Relaxed structures: amorphous Ge26Si7Sb5S49.6Se12.4

A learned potential made each cell by melting and quenching, and set its density. DFT then relaxed only the atoms.

A cell of the glass (Ge21S40Sb4Se10Si6), relaxed in r2SCAN-D3:
81
Lattice="13.1705 0 0 0 13.1705 0 0 0 13.1705" pbc="T T T"
Si 12.018 6.614 0.07
S 0.495 7.954 0.183
Se 2.367 0.386 0.252
S 3.952 6.047 0.374
Si 8.787 7.751 0.489
Ge 11.468 3.775 0.609
S 8.706 12.181 0.724
S 6.234 3.016 0.843
S 7.79 5.914 0.944
Ge 7.759 10.309 1.236
S 12.889 2.299 1.526
Ge 8.328 2.274 1.706
Sb 1.816 6.511 1.727
Ge 5.675 7.115 1.77
Se 11.398 5.672 2.087
Ge 7.221 0.051 2.196
S 3.06 3.396 2.201
S 9.192 8.901 2.237
Se 5.59 10.586 2.332
Si 5.173 3.442 2.595
S 2.921 8.421 2.793
Ge 8.118 5.788 3.423
S 5.61 5.369 3.496
Se 8.777 3.461 3.682
S 1.558 0.394 3.932
Ge 3.026 2.093 4.013
S 12.825 9.26 4.026
S 5.245 1.958 4.173
S 8.226 12.269 4.229
Ge 6.46 11.066 4.533
S 11.803 2.415 4.885
Sb 1.873 8.707 5.006
S 1.5 6.31 5.341
S 6.528 8.921 5.276
Ge 0.561 1.546 5.608
S 9.997 8.561 5.733
S 2.2 3.037 5.837
Ge 11.687 10 5.781
S 11.096 12.156 5.787
S 4.955 12.04 5.929
S 9.827 5.168 6.314
Si 10.967 3.428 6.604
Ge 8.112 9.115 6.784
Ge 12.899 6.655 7.013
S 9.631 1.93 7.385
S 4.589 7.011 7.441
S 0.694 0.568 7.601
S 12.958 10.044 7.617
Ge 12.278 12.189 7.665
S 8.074 11.064 7.824
Sb 2.679 5.453 7.919
Ge 5.891 11.618 7.926
Se 12.609 4.19 8.004
Se 6.258 3.906 8.117
Ge 10.529 5.971 8.448
S 8.08 7.526 8.424
Ge 6.246 6.287 8.645
S 1.215 7.163 8.759
Se 4.353 10.056 8.85
Ge 8.44 3.041 8.895
S 11.007 12.472 9.498
Ge 5.96 0.12 9.765
Se 3.816 1.168 9.826
S 9.39 4.623 10.02
S 1.055 11.682 10.252
Se 7.833 1.395 10.486
Se 3.024 4.619 10.505
Ge 5.397 3.793 10.773
S 6.068 6.272 10.886
Si 12.566 12.877 10.864
S 0.003 1.764 11.064
Ge 3.736 6.923 11.27
Ge 2.808 12.647 11.271
Sb 4.368 10.502 11.395
S 6.279 11.957 11.522
S 12.543 4.864 12.138
S 10.403 7.631 12.26
S 7.359 8.974 12.637
S 12.042 12.509 12.888
S 9.588 2.954 13.043
Si 0.19 1.019 13.066

A cell of the glass (Ge21S40Sb4Se10Si5), relaxed in r2SCAN-D3:
80
Lattice="13.1219 0 0 0 13.1219 0 0 0 13.1219" pbc="T T T"
S 2.648 12.933 0.173
S 3.289 3.138 0.384
S 10.127 10.94 0.374
S 1.531 6.852 0.849
Ge 5.711 3.3 1.018
Ge 10.721 5.862 1.013
S 0.597 10.419 1.133
Si 3.46 1.273 1.477
Ge 3.651 6.973 1.533
S 12.401 0.622 1.632
S 5.536 1.101 1.796
Se 8.615 6.912 2.057
S 4.339 8.893 2.404
Ge 10.302 8.875 2.536
S 10.706 4.188 2.723
Sb 0.42 2.47 2.828
S 9.337 0.356 3.28
S 2.506 1.254 3.355
Se 3.647 5.744 3.541
Ge 11.526 0.124 3.601
S 11.994 7.654 3.617
S 7.165 4.21 3.744
Ge 9.127 5.304 3.73
Si 3.746 7.939 4.244
Se 8.714 9.703 4.262
S 12.065 11.198 4.277
S 12.502 1.666 4.905
S 1.918 8.767 4.919
Ge 8.743 0.522 5.394
S 6.527 0.865 5.397
Si 10.368 10.573 5.463
Ge 7.221 2.981 5.588
Ge 11.373 7.297 5.659
S 9.421 6.125 5.798
Se 5.125 8.401 6.001
S 3.834 11.742 6.061
S 9.29 2.526 6.241
Ge 3.143 9.686 6.561
S 12.985 6.134 6.65
S 3.356 1.933 6.777
S 9.638 12.142 6.751
S 11.16 9.173 6.899
Se 5.987 4.349 7.057
Ge 11.747 4.411 7.526
Ge 2.729 13.019 7.502
S 0.619 12.56 7.678
Ge 4.829 2.684 8.247
Ge 2.512 5.169 8.481
S 2.232 9.264 8.474
S 0.645 3.532 8.735
S 6.09 10.536 8.706
Sb 6.994 8.267 8.887
S 6.394 1.283 9.15
Ge 1.304 11.177 9.501
S 5.011 7.017 9.566
S 3.422 12.527 9.586
S 11.341 5.713 9.769
Se 9.859 2.271 9.908
S 3.947 3.776 9.919
Se 9.009 11.861 10.032
Ge 7.56 3.363 10.13
Si 0.136 4.856 10.343
S 1.691 6.211 10.456
Si 7.012 11.041 10.561
Ge 10.619 4.051 11.202
Ge 5.504 0.991 11.313
Se 12.276 12.648 11.298
Sb 2.827 1.412 11.405
S 12.68 8.8 11.546
Se 7.247 8.864 11.532
Ge 4.888 7.945 11.585
S 12.678 3.77 12.093
Se 3.389 9.682 12.077
S 5.97 12.023 12.087
S 7.044 2.325 12.243
Sb 9.868 13.077 12.213
S 9.151 4.848 12.565
Ge 12.163 10.707 12.666
Ge 1.308 8.783 12.929
S 5.052 6.285 13.044

A cell of the glass (Ge21S40Sb4Se10Si6), relaxed in r2SCAN-D3:
81
Lattice="13.1705 0 0 0 13.1705 0 0 0 13.1705" pbc="T T T"
S 4.413 9.878 0.139
Se 6.005 1.693 0.151
S 9.487 0.044 0.365
Ge 12.309 2.849 0.665
Ge 7.321 12.966 0.83
Ge 2.77 3.507 0.861
S 0.555 4.456 0.88
S 7.663 8.172 1.106
Sb 9.589 5.544 1.301
Si 0.913 10.582 1.294
S 10.234 3.182 1.446
S 12.661 0.873 1.641
Si 1.607 0.741 1.693
S 11.991 10.681 1.705
S 4.465 6.663 1.887
Ge 3.77 8.833 1.91
S 1.551 8.643 2.019
Se 7.303 4.7 2.237
Si 6.54 6.878 2.317
S 2.14 11.998 2.401
S 2.623 2.165 2.818
S 6.574 12.398 2.788
Ge 6.286 1.391 3.713
S 4.635 9.881 3.684
Ge 11.678 10.166 3.863
S 11.684 7.935 4.027
S 8.665 1.48 4.187
S 6.988 7.351 4.347
Ge 9.5 3.69 4.491
Se 9.659 10.948 4.651
Si 5.13 8.224 4.894
S 3.483 6.869 5.057
Se 0.291 11.25 5.156
S 11.354 2.623 5.506
Ge 0.2 8.021 5.611
S 0.634 5.585 5.877
S 5.837 0.995 6.239
Ge 9.504 8.997 6.2
S 7.754 3.848 6.454
Ge 12.124 4.388 6.5
Ge 8.193 1.405 6.567
Se 3.401 11.782 6.727
S 5.479 8.764 6.938
S 10.58 5.902 7.027
Ge 3.779 7.374 7.203
Ge 12.468 11.048 7.294
S 11.628 9.013 7.494
S 11.098 12.762 7.726
Si 8.964 4.839 7.884
Se 8.137 10.318 7.946
S 4.322 5.402 8.076
Sb 5.421 12.524 8.137
S 2.038 8.303 8.212
S 13.004 3.326 8.414
Ge 2.579 10.495 8.512
S 7.93 6.561 8.639
Ge 9.598 11.755 9.002
S 0.635 11.389 9.064
S 9.513 3.304 9.267
Sb 1.145 5.297 9.379
Ge 6.035 5.711 9.457
Se 4.268 1.093 9.853
S 8.477 0.261 10.013
Ge 11.484 3.761 10.136
S 6.273 3.643 10.167
S 3.965 10.518 10.203
Ge 1.621 1.646 10.467
Se 12.073 5.915 10.73
S 2.364 3.843 10.846
S 10.368 10.909 10.966
Se 5.46 7.021 11.347
Se 11.964 1.96 11.582
Si 8.909 12.235 11.732
Ge 2.66 9.248 11.832
Ge 7.873 7.737 11.926
Ge 4.45 13.119 12.069
S 8.627 5.346 12.162
S 1.06 10.953 12.42
S 7.041 11.393 12.406
Sb 6.207 4.424 12.492
S 2.38 1.336 12.87

A cell of the glass (Ge21S40Sb4Se10Si6), relaxed in r2SCAN-D3:
81
Lattice="13.1705 0 0 0 13.1705 0 0 0 13.1705" pbc="T T T"
S 5.229 1.746 0.187
Si 6.347 7.265 0.162
Ge 0.098 8.741 0.19
Sb 5.026 11.229 0.167
Ge 8.438 12.22 0.33
Ge 3.073 1.212 0.437
S 4.706 8.679 0.511
S 11.33 9.826 0.696
S 13.027 12.911 1.565
S 11.628 2.797 1.71
S 9.943 5.949 1.659
Se 3.052 6.1 2.027
S 6.575 11.966 2.032
Ge 5.511 0.855 2.22
Ge 8.937 8.007 2.204
Se 1.285 9.433 2.171
Ge 12.577 10.842 2.23
Se 6.668 6.548 2.321
Sb 8.843 2.573 2.369
Se 3.216 0.343 2.632
Si 11.77 0.987 2.783
Ge 4.545 7.874 2.909
S 9.756 0.357 3.073
S 6.609 2.022 3.649
Si 10.433 5.757 3.722
Sb 2.999 4.446 3.986
S 12.48 6.071 4.009
S 11.506 10.902 4.188
S 12.759 1.261 4.668
S 9.53 7.491 4.656
S 9.716 4.045 4.773
S 5.081 5.027 5.188
S 1.676 11.386 5.252
Ge 12.788 12.3 5.374
S 4.905 11.951 5.537
Ge 11.824 7.759 5.553
S 1.886 5.687 5.825
Se 8.427 12.731 6.032
S 2.831 1.509 6.442
Ge 11.601 3.974 6.351
Si 3.032 12.553 6.399
Si 3.825 6.086 6.535
S 4.295 8.193 6.617
Ge 7.5 9.119 6.972
Ge 6.365 12.513 7.17
S 10.938 6.254 7.37
Se 12.169 12.184 7.613
Ge 9.834 11.82 7.737
S 9.684 9.587 7.868
Se 10.223 2.704 8.04
S 5.868 1.185 8.319
Se 0.937 7.984 8.338
Si 3.727 1.091 8.365
S 6.369 10.7 8.485
S 3.024 12.24 8.53
S 4.1 5.536 8.591
Ge 4.893 7.595 8.693
S 7.112 7.49 8.764
Ge 12.479 6.395 8.977
S 0.308 4.404 9.117
Ge 11.802 3.034 9.694
S 9.279 12.533 9.741
S 3.264 2.526 9.845
S 12.952 1.091 10
Ge 8.266 10.424 10.069
S 4.025 8.916 10.249
Ge 1.915 8.187 10.495
S 11.479 7.053 10.865
Ge 7.955 6.288 11.016
Ge 1.624 1.603 11.063
S 10.904 3.645 11.627
S 1.973 6.294 11.638
S 0.958 9.852 11.598
S 6.735 11.817 11.774
S 5.843 5.777 11.957
S 2.441 12.922 12.027
S 8.094 8.138 12.544
Ge 11.083 1.594 12.731
Sb 12.928 6.167 12.687
Se 8.429 1.521 13.044
Se 1.563 2.934 13.029

A cell of the glass (Ge21S40Sb4Se10Si5), relaxed in r2SCAN-D3:
80
Lattice="13.1219 0 0 0 13.1219 0 0 0 13.1219" pbc="T T T"
Ge 12.037 5.14 0.017
Si 10.038 7.139 0.105
S 6.276 9.597 0.062
S 8.082 6.344 0.328
S 2.83 8.257 0.307
Ge 4.033 10.278 0.328
S 11.644 3.015 0.557
Ge 3.148 0.299 1.31
Ge 7.428 1.592 1.424
Ge 6.908 7.957 1.354
S 6.356 3.553 1.619
S 11.504 6.564 1.611
S 2.985 2.589 1.65
S 9.193 12.088 1.663
Ge 9.908 9.99 1.796
Sb 12.522 12.283 1.95
Si 3.552 7.903 2.238
S 5.35 6.719 2.381
Se 5.46 0.338 2.64
Si 4.808 2.576 2.711
S 11.887 10.03 2.845
Se 4.3 10.003 2.978
Se 8.331 8.814 3.125
S 1.527 12.643 3.2
S 2.055 7.146 3.45
Sb 8.763 12.183 4.142
S 8.348 1.486 4.273
Ge 8.228 6.134 4.62
Sb 2.264 10.536 4.596
S 4.544 3.33 4.654
S 11.368 3.431 4.939
Se 11.227 12.697 4.926
S 10.707 6.648 5.165
Ge 3.329 6.469 5.401
Ge 10.258 1.652 5.528
S 3.919 11.946 5.663
Ge 5.256 1.462 5.869
S 6.978 7.343 6.218
S 8.259 4.355 6.299
S 1.268 5.735 6.449
S 9.386 9.875 6.478
Ge 10.89 8.261 6.672
S 12.906 9.211 6.699
Ge 10.707 4.742 6.761
S 3.196 8.584 6.761
Si 6.962 5.641 7.435
Ge 1.289 7.686 7.386
S 3.743 1.7 7.611
Se 6.886 12.412 7.634
S 9.812 1.61 7.704
Ge 7.467 1.684 7.717
S 5 4.795 7.664
Se 0.793 12.959 7.907
Sb 3.378 12.482 8.04
Ge 9.031 9.478 8.671
Se 10.293 7.501 8.826
S 2.024 4.015 9.22
S 7.533 5.709 9.514
S 6.972 9.449 9.524
Se 0.153 11.36 9.487
S 0.992 7.634 9.669
Ge 7.547 11.626 9.741
Ge 5.512 4.808 9.837
S 9.752 11.28 9.752
S 11.905 3.1 10.154
Ge 7.329 1.78 10.304
Ge 2.199 5.931 10.34
Ge 0.871 3.122 10.886
S 4.288 6.361 10.93
S 5.477 2.931 10.999
S 6.816 12.924 11.387
Ge 13.1 12.609 11.496
S 10.788 6.005 11.565
Se 1.725 1.108 11.711
Si 10.83 2.271 11.82
S 8.798 2.862 11.788
S 10.983 0.172 11.947
Se 1.291 4.958 12.514
S 10.043 9.224 12.822
S 0.441 11.137 13.064

A cell of the glass (Ge21S40Sb4Se10Si6), relaxed in r2SCAN-D3:
81
Lattice="13.1705 0 0 0 13.1705 0 0 0 13.1705" pbc="T T T"
S 2.502 3.76 0.138
S 1.929 9.638 0.145
S 11.715 1.542 0.155
Si 8.279 10.958 0.161
Si 12.761 12.869 0.223
Ge 9.727 0.532 0.591
S 6.559 12.189 0.616
Se 1.764 0.06 0.9
Ge 4.543 3.845 0.916
S 10.892 4.843 1.487
S 5.22 1.818 1.602
S 5.068 8.148 1.608
S 11.94 11.531 1.653
S 8.729 10.528 2.297
Ge 1.726 11.023 2.319
Ge 0.658 3.048 2.578
Se 8.037 6.863 2.565
S 11.778 8.108 2.583
S 4.044 11.419 2.558
S 8.286 3.206 2.745
S 4.596 5.147 2.73
Ge 10.258 12.509 2.926
Si 9.361 5.03 2.973
Si 11.914 5.979 3.024
Ge 9.66 8.51 3.148
Se 0.893 5.532 3.188
Ge 4.457 9.417 3.325
S 2.703 2.386 4.116
S 7.003 0.405 4.387
S 12.599 2.047 4.372
Ge 6.921 2.601 4.424
Ge 4.608 3.639 4.376
S 2.713 8.555 4.474
S 10.6 5.417 4.65
S 5.754 9.576 5.15
S 9.43 8.996 5.304
Ge 1.667 12.059 5.446
Se 12.213 11.527 5.594
Ge 1.061 2.262 5.8
S 12.893 7.68 6.068
Si 3.842 9.292 6.149
S 4.535 4.892 6.218
Ge 11.478 9.447 6.155
S 7.904 3.503 6.269
Sb 6.405 12.85 6.692
S 1.539 0.594 7.09
S 1.004 4.165 7.057
S 2.917 10.931 7.093
Ge 5.954 3.605 7.372
S 5.026 1.596 7.473
S 4.005 7.792 7.675
S 8.602 13.036 7.747
Se 11.326 1.772 7.86
Si 12.254 7.397 8.067
S 10.951 5.604 8.204
Ge 12.381 3.795 8.301
S 11.03 9.089 8.384
Ge 8.948 2.017 8.466
Se 7.426 7.865 8.993
Se 1.009 7.247 9.23
S 6.658 4.559 9.257
Ge 5.195 8.609 9.389
Se 5.612 10.938 9.624
S 3.202 4.042 9.933
Sb 8.081 10.118 10.029
Se 12.75 3.892 10.726
Ge 10.343 5.215 10.688
Ge 5.199 3.812 10.755
Se 5.126 1.405 11.1
S 4.165 7.805 11.197
Ge 2.44 2.337 11.414
Sb 0.278 6.397 11.53
S 11.144 7.167 11.544
S 13.002 11.992 11.491
Ge 2.071 11.714 11.952
S 9.663 11.989 12.173
S 7.746 9.176 12.353
S 5.941 4.784 12.613
S 8.425 2.081 12.657
Sb 4.394 9.636 12.91
Ge 6.498 1.135 13.068
